Relaxed structures: GaN/Al0.125Ga0.875N on Al0.5Ga0.5N(10−10)

Each layer is strained to the substrate's lattice, and an alloy is one quasirandom cell.

Bulk Al0.125Ga0.875N, strained in its (10-10) plane (Al0.125Ga0.875N), relaxed in r2SCAN+rVV10:
{"group": "Cm", "cell": {"a": 11.074, "b": 6.284, "c": 10.152, "beta": 90.0}, "sites": [["Al", "2a", 0.1671, 0, 0.1248], ["Al", "2a", 0.3326, 0, 0.3723], ["Ga", "2a", 0.1667, 0.5, 0.6238], ["Ga", "2a", 0.167, 0.5, 0.1237], ["Ga", "2a", 0.1677, 0, 0.623], ["Ga", "2a", 0.3326, 0, 0.8751], ["Ga", "2a", 0.3331, 0.5, 0.8737], ["Ga", "2a", 0.3332, 0.5, 0.3738], ["Ga", "4b", 0.0829, 0.2493, 0.8749], ["Ga", "4b", 0.0833, 0.2488, 0.3728], ["Ga", "4b", 0.4167, 0.2486, 0.6228], ["Ga", "4b", 0.417, 0.2493, 0.1247], ["N", "2a", 0.1671, 0.5, 0.8146], ["N", "2a", 0.1675, 0.5, 0.3136], ["N", "2a", 0.1676, 0, 0.8131], ["N", "2a", 0.1713, 0, 0.3102], ["N", "2a", 0.3287, 0, 0.0656], ["N", "2a", 0.3322, 0, 0.5575], ["N", "2a", 0.3324, 0.5, 0.5641], ["N", "2a", 0.333, 0.5, 0.064], ["N", "4b", 0.0825, 0.2496, 0.5631], ["N", "4b", 0.0842, 0.2441, 0.0661], ["N", "4b", 0.4158, 0.2446, 0.3155], ["N", "4b", 0.4175, 0.2491, 0.8137]]}

A superlattice of the two layers (4 Al, 60 Ga and 64 N atoms), relaxed in r2SCAN:
128
Lattice="10.152 0 0 0 6.284 0 0 0 22.2165" pbc="T T T"
N 0.651 1.574 0.909
Ga 3.793 1.576 0.917
N 5.723 1.572 0.922
Ga 8.87 1.573 0.927
N 0.651 4.71 0.909
Ga 3.793 4.708 0.917
N 5.723 4.712 0.922
Ga 8.87 4.711 0.927
Ga 1.255 0 1.854
N 3.187 0 1.858
Ga 6.334 0 1.862
N 8.266 0 1.871
Ga 1.256 3.142 1.861
N 3.185 3.142 1.871
Ga 6.333 3.142 1.865
N 8.264 3.142 1.874
N 0.652 0 3.697
Ga 3.794 0 3.702
N 5.725 0 3.701
Ga 8.873 0 3.71
N 0.65 3.142 3.702
Ga 3.795 3.142 3.709
N 5.725 3.142 3.704
Ga 8.872 3.142 3.711
Ga 1.258 1.571 4.646
Ga 6.334 1.57 4.646
Ga 1.258 4.713 4.646
Ga 6.334 4.714 4.646
N 3.188 1.57 4.653
N 8.265 1.57 4.655
N 3.188 4.714 4.653
N 8.265 4.714 4.655
N 0.653 1.572 6.489
Ga 3.796 1.572 6.494
N 5.727 1.571 6.486
Ga 8.874 1.571 6.493
N 0.653 4.712 6.489
Ga 3.796 4.712 6.494
N 5.727 4.713 6.486
Ga 8.874 4.713 6.493
Ga 1.26 0 7.433
N 3.19 0 7.439
Ga 6.335 0 7.43
N 8.266 0 7.437
Ga 1.259 3.142 7.44
N 3.19 3.142 7.444
Ga 6.336 3.142 7.432
N 8.267 3.142 7.439
N 0.651 0 9.273
Ga 3.798 0 9.279
N 5.729 0 9.269
Ga 8.874 0 9.275
N 0.654 3.142 9.286
Ga 3.798 3.142 9.286
N 5.729 3.142 9.271
Ga 8.874 3.142 9.279
Ga 1.258 1.565 10.229
N 3.189 1.568 10.229
Ga 6.336 1.57 10.216
N 8.268 1.57 10.223
Ga 1.258 4.719 10.229
N 3.189 4.716 10.229
Ga 6.336 4.714 10.216
N 8.268 4.714 10.223
N 0.668 1.53 12.082
Ga 3.784 1.558 12.073
N 5.716 1.568 12.051
Ga 8.881 1.565 12.06
Ga 3.784 4.726 12.073
N 5.716 4.716 12.051
Ga 8.881 4.719 12.06
N 0.668 4.754 12.082
Al 1.266 0 13
Ga 6.32 0 12.999
N 8.25 0 12.999
Ga 1.255 3.142 12.991
N 3.184 3.142 12.997
Ga 6.332 3.142 12.984
N 8.268 3.142 12.989
N 3.146 0 13.052
N 0.662 0 14.786
Al 3.779 0 14.832
N 5.658 0 14.822
Ga 8.88 0 14.826
N 0.648 3.142 14.828
Ga 3.794 3.142 14.832
N 5.726 3.142 14.82
Ga 8.867 3.142 14.829
N 3.201 1.538 15.748
N 3.201 4.746 15.748
Ga 1.264 1.567 15.759
Ga 6.32 1.563 15.756
N 8.258 1.566 15.766
Ga 1.264 4.717 15.759
Ga 6.32 4.721 15.756
N 8.258 4.718 15.766
N 0.667 1.608 17.61
Ga 3.782 1.578 17.602
N 5.715 1.573 17.594
Ga 8.877 1.575 17.6
N 0.667 4.676 17.61
Ga 3.782 4.706 17.602
N 5.715 4.711 17.594
Ga 8.877 4.709 17.6
Ga 1.252 0 18.526
N 3.181 0 18.535
Ga 6.33 0 18.527
N 8.267 0 18.534
Al 1.263 3.142 18.522
Ga 6.32 3.142 18.537
N 8.25 3.142 18.538
N 3.145 3.142 18.573
N 0.661 3.142 20.306
N 0.647 0 20.366
Ga 3.791 0 20.371
N 5.723 0 20.364
Ga 8.866 0 20.375
Al 3.776 3.142 20.357
N 5.655 3.142 20.36
Ga 8.879 3.142 20.366
Ga 1.264 1.581 21.286
N 3.2 1.609 21.281
Ga 6.318 1.581 21.297
N 8.254 1.577 21.308
Ga 1.264 4.703 21.286
N 3.2 4.675 21.281
Ga 6.318 4.703 21.297
N 8.254 4.707 21.308
